Relaxed surfaces of Ba2Fe2OSe2F2 (I4/mmm)

Miller indices refer to the conventional cell with roughly a = 4.2 Å, c = 19.5 Å. A slab's termination, or an adsorbate's site, needn't be the most stable one. Unless it was free, the lattice is the bulk crystal's, which may come from another functional.

A (103) slab (24 Ba, 24 F, 24 Fe, 12 O and 24 Se atoms), relaxed in r2SCAN with the first 32 atoms held:
108
Lattice="8.3492 0 0 2.0873 11.6827 0 0 0 36.9457" pbc="T T F"
Se 4.175 2.379 15.776
Se 8.349 2.379 15.776
F 2.087 10.252 15.83
F 6.262 10.252 15.83
Fe 2.087 3.851 16.711
Fe 6.262 3.851 16.711
Ba 2.087 7.792 16.74
Ba 6.262 7.792 16.74
Ba 4.175 11.593 16.681
Ba 8.349 11.593 16.681
Se 4.175 5.323 17.645
Se 8.349 5.323 17.645
F 4.175 9.133 17.592
F 8.349 9.133 17.592
O 2.087 2.732 18.473
Fe 4.175 2.732 18.473
O 6.262 2.732 18.473
Fe 8.349 2.732 18.473
Se 4.175 0.142 19.301
Se 8.349 0.142 19.301
F 2.087 8.014 19.354
F 6.262 8.014 19.354
Fe 2.087 1.614 20.235
Fe 6.262 1.614 20.235
Ba 4.175 9.356 20.205
Ba 8.349 9.356 20.205
Ba 2.087 5.554 20.265
Ba 6.262 5.554 20.265
F 4.175 6.896 21.116
F 8.349 6.896 21.116
Se 4.175 3.085 21.169
Se 8.349 3.085 21.169
O 6.267 10.102 8.143
Se 3.955 6.911 8.613
F 4.191 3.132 8.698
F 8.311 3.177 8.716
Se 8.513 6.836 8.694
Fe 4.898 9.046 8.726
Fe 7.539 8.971 8.79
Ba 2.104 4.433 9.547
Ba 6.221 4.565 9.541
Ba 4.179 0.675 9.607
Ba 8.316 0.82 9.702
Fe 2.056 8.126 9.942
F 2.093 1.952 10.413
F 6.232 2.018 10.433
Se 8.532 9.938 10.716
Se 3.986 10.022 10.676
Fe 7.98 7.334 11.219
Fe 4.273 7.226 11.374
O 2.281 7.203 11.544
O 6.165 7.103 11.599
F 4.176 0.808 12.208
F 8.337 0.876 12.246
Se 4.164 4.576 12.224
Se 8.365 4.628 12.172
Ba 2.094 2.181 13.144
Ba 6.249 2.192 13.146
Fe 2.086 6.097 13.178
Ba 6.252 10.026 13.21
Fe 6.238 6.029 13.277
Ba 2.095 10.04 13.288
Se 8.358 7.555 14.092
F 4.189 11.403 14.059
F 8.332 11.398 14.054
Se 4.18 7.544 14.183
O 2.068 4.943 14.932
O 6.288 4.924 14.949
Fe 4.131 4.978 14.916
Fe 8.364 4.962 14.933
O 2.114 0.542 21.998
Fe 4.188 0.497 22.01
O 6.241 0.523 22.014
Fe 8.306 0.494 22.034
Se 2.092 9.609 22.765
F 2.104 5.739 22.888
F 6.243 5.753 22.892
Se 6.27 9.587 22.85
Ba 4.163 7.122 23.736
Ba 8.358 7.105 23.657
Fe 4.151 11.118 23.67
Ba 2.11 3.269 23.807
Ba 6.234 3.285 23.796
Fe 8.347 11.05 23.766
Se 8.337 0.902 24.729
F 8.344 4.587 24.69
F 4.169 4.658 24.748
Se 4.19 0.823 24.768
O 4.077 10.046 25.349
O 8.542 9.946 25.399
Fe 2.184 9.934 25.573
Fe 5.89 9.801 25.731
Se 6.447 7.207 26.235
Se 1.905 7.129 26.262
F 2.091 3.434 26.519
F 6.232 3.524 26.527
Fe 8.314 9.022 26.999
Ba 8.358 4.65 27.234
Ba 4.141 4.78 27.349
Ba 2.072 0.895 27.407
Ba 6.24 1.035 27.398
F 4.133 2.319 28.238
F 8.359 2.298 28.242
Fe 2.799 8.107 28.22
Fe 5.44 8.166 28.157
Se 1.86 10.244 28.326
Se 6.423 10.298 28.259
O 4.161 7.042 28.805

A (116) slab (24 Ba, 24 F, 24 Fe, 12 O and 24 Se atoms), relaxed in r2SCAN:
108
Lattice="11.8076 0 0 0 13.2551 0 0 0 28.9786" pbc="T T F"
Se 5.769 3.27 7.893
Se 11.673 3.269 7.893
Fe 4.944 1.214 8.563
Fe 10.848 1.214 8.563
Ba 2.91 4.688 8.812
Ba 8.814 4.688 8.812
F 1.558 6.921 8.918
F 4.287 6.905 8.946
F 7.462 6.921 8.918
F 10.191 6.905 8.946
Ba 2.939 8.995 9.08
Ba 8.842 8.995 9.08
O 5.858 13.055 9.286
O 11.762 13.055 9.286
Se 2.958 1.217 10.058
Se 8.862 1.217 10.058
Se 5.89 10.023 10.075
Se 11.794 10.023 10.075
Fe 1.441 12.369 10.281
Fe 7.345 12.369 10.281
Fe 4.44 12.306 10.378
Fe 10.343 12.306 10.378
Ba 5.896 6.84 10.937
Ba 11.799 6.84 10.937
F 1.534 4.728 11.072
F 4.388 4.707 11.063
F 7.437 4.728 11.072
F 10.292 4.707 11.063
O 2.911 11.299 11.147
O 8.815 11.299 11.147
Ba 0.043 2.616 11.23
Ba 5.946 2.616 11.23
Se 2.963 8.074 12.19
Se 8.867 8.074 12.19
Fe 1.455 10.306 12.318
Fe 4.51 10.279 12.341
Fe 7.359 10.306 12.318
Fe 10.413 10.279 12.341
Se 0.007 12.581 12.515
Se 5.91 12.581 12.515
Ba 2.988 4.916 13.262
Ba 8.892 4.916 13.262
F 1.519 2.723 13.387
F 4.441 2.719 13.373
F 7.423 2.723 13.387
F 10.345 2.719 13.373
O 0.019 9.311 13.443
O 5.923 9.311 13.443
Ba 2.966 0.554 13.471
Ba 8.87 0.554 13.471
Se 0.062 6.027 14.407
Se 5.966 6.027 14.407
Fe 1.491 8.35 14.452
Fe 4.461 8.332 14.483
Fe 7.394 8.35 14.452
Fe 10.365 8.332 14.483
Se 2.963 10.61 14.578
Se 8.867 10.61 14.578
Ba 0.004 2.833 15.541
Ba 5.908 2.833 15.541
O 3.075 7.346 15.475
O 8.979 7.346 15.475
F 1.472 0.669 15.621
F 4.446 0.673 15.623
F 7.376 0.669 15.621
F 10.35 0.673 15.623
Ba 0.001 11.741 15.732
Ba 5.905 11.741 15.732
Se 2.922 4.087 16.466
Se 8.826 4.087 16.466
Fe 1.66 6.506 16.487
Fe 7.564 6.506 16.487
Fe 4.564 6.306 16.708
Fe 10.468 6.306 16.708
Se 0.032 8.586 16.773
Se 5.935 8.586 16.773
Ba 2.952 0.794 17.786
Ba 8.856 0.794 17.786
F 4.446 11.931 17.919
F 10.35 11.931 17.919
F 1.393 11.95 17.93
F 7.297 11.95 17.93
O 5.713 5.333 17.985
O 11.617 5.333 17.985
Ba 2.907 9.829 18.057
Ba 8.811 9.829 18.057
Fe 1.433 4.425 18.566
Fe 7.337 4.425 18.566
Fe 4.219 4.23 18.762
Fe 10.123 4.23 18.762
Se 2.856 6.662 18.842
Se 8.76 6.662 18.842
Se 5.851 2.192 18.949
Se 11.755 2.192 18.949
O 2.761 3.612 19.757
O 8.665 3.612 19.757
Ba 5.83 7.631 19.899
Ba 11.734 7.631 19.899
F 1.282 9.727 20.032
F 7.185 9.727 20.032
F 4.462 9.713 20.073
F 10.366 9.713 20.073
Ba 5.815 11.943 20.183
Ba 11.718 11.943 20.183
Fe 1.9 2.129 20.481
Fe 7.804 2.129 20.481
Se 2.763 0.077 21.116
Se 8.667 0.077 21.116

A (109) slab (24 Ba, 24 F, 24 Fe, 12 O and 24 Se atoms), relaxed in r2SCAN:
108
Lattice="8.3492 0 0 2.0873 21.2174 0 0 0 27.5408" pbc="T T F"
Ba 8.311 19.906 7.934
F 8.302 17.507 8.314
F 4.244 17.173 8.434
Ba 6.2 13.119 8.492
Se 8.4 10.992 8.643
Se 4.131 10.832 8.656
Fe 1.97 6.683 8.765
Se 8.302 5.544 9.058
Se 4.145 5.831 9.115
F 1.947 19.53 9.219
Fe 4.553 8.422 9.313
Fe 8.273 8.46 9.305
F 6.377 19.582 9.299
O 1.847 8.405 9.372
O 6.396 8.43 9.51
F 6.262 0.598 9.593
Ba 6.234 3.213 9.798
Ba 2.153 16.954 9.772
Ba 2.075 3.103 9.873
Ba 6.205 17.052 9.963
F 2.09 0.586 10.101
Fe 2.093 10.261 10.139
Fe 6.363 10.287 10.237
Se 4.156 14.513 10.498
Se 8.338 14.55 10.47
F 4.217 2.332 11.032
F 8.279 2.327 11.003
Fe 4.143 11.957 11.118
Fe 8.452 11.965 11.069
O 6.228 12.041 11.181
O 2.126 11.965 11.341
Ba 2.12 20.895 11.427
Ba 6.211 20.907 11.506
Ba 6.296 6.833 11.848
Se 4.162 9.348 11.762
Se 8.369 9.424 11.826
Ba 2.076 6.825 11.989
F 2.079 4.164 12.116
F 6.256 4.183 12.068
Fe 2.091 13.851 12.081
Fe 6.257 13.88 12.088
Se 8.373 18.357 12.148
Se 4.144 18.345 12.165
O 2.087 15.728 12.912
Fe 4.174 15.698 12.913
Fe 8.347 15.731 12.909
O 6.26 15.778 12.877
F 4.2 6.003 13.17
F 8.334 6.017 13.24
Ba 4.172 3.375 13.574
Ba 8.335 3.397 13.551
Se 4.208 13.143 13.727
Se 8.332 13.164 13.717
Se 2.054 0.824 13.814
Se 6.279 0.804 13.823
Fe 2.08 17.582 13.763
Fe 6.269 17.602 13.778
Ba 2.09 10.593 13.967
Ba 6.277 10.57 13.989
F 6.277 7.95 14.301
F 2.062 7.964 14.371
Fe 4.176 19.487 14.628
O 6.262 19.456 14.628
Fe 8.352 19.454 14.632
O 2.089 19.407 14.664
F 4.183 9.804 15.425
Se 4.205 16.84 15.376
Se 8.326 16.828 15.393
Fe 4.171 0.116 15.46
Fe 8.354 0.088 15.453
F 8.355 9.784 15.473
Ba 4.186 7.142 15.551
Se 6.243 4.543 15.715
Ba 8.315 7.135 15.693
Se 2.1 4.62 15.779
Ba 2.138 14.278 16.034
Ba 6.229 14.29 16.114
O 4.136 2.002 16.2
O 8.383 1.926 16.36
Fe 2.119 2.011 16.423
Fe 6.159 2.003 16.472
F 2.045 11.636 16.509
F 6.333 11.641 16.538
Se 4.193 20.672 17.043
Se 8.36 20.635 17.071
Fe 8.248 3.681 17.304
Fe 4.169 3.706 17.402
F 4.172 13.381 17.44
Ba 2.144 18.133 17.578
Ba 8.377 10.754 17.743
Ba 4.187 10.865 17.667
Ba 6.196 18.23 17.769
F 8.349 13.369 17.948
O 8.215 5.538 18.031
Fe 1.709 5.545 18.228
Fe 6.338 5.507 18.236
O 4.415 5.562 18.169
F 1.972 15.603 18.242
F 6.402 15.655 18.322
Se 2.117 8.137 18.426
Se 6.309 8.423 18.483
Fe 4.292 7.284 18.776
Se 6.211 2.976 18.898
Se 2.131 3.135 18.885
Ba 8.411 0.848 19.048
F 4.105 18.012 19.107
F 8.397 17.678 19.227
Ba 8.387 15.279 19.607
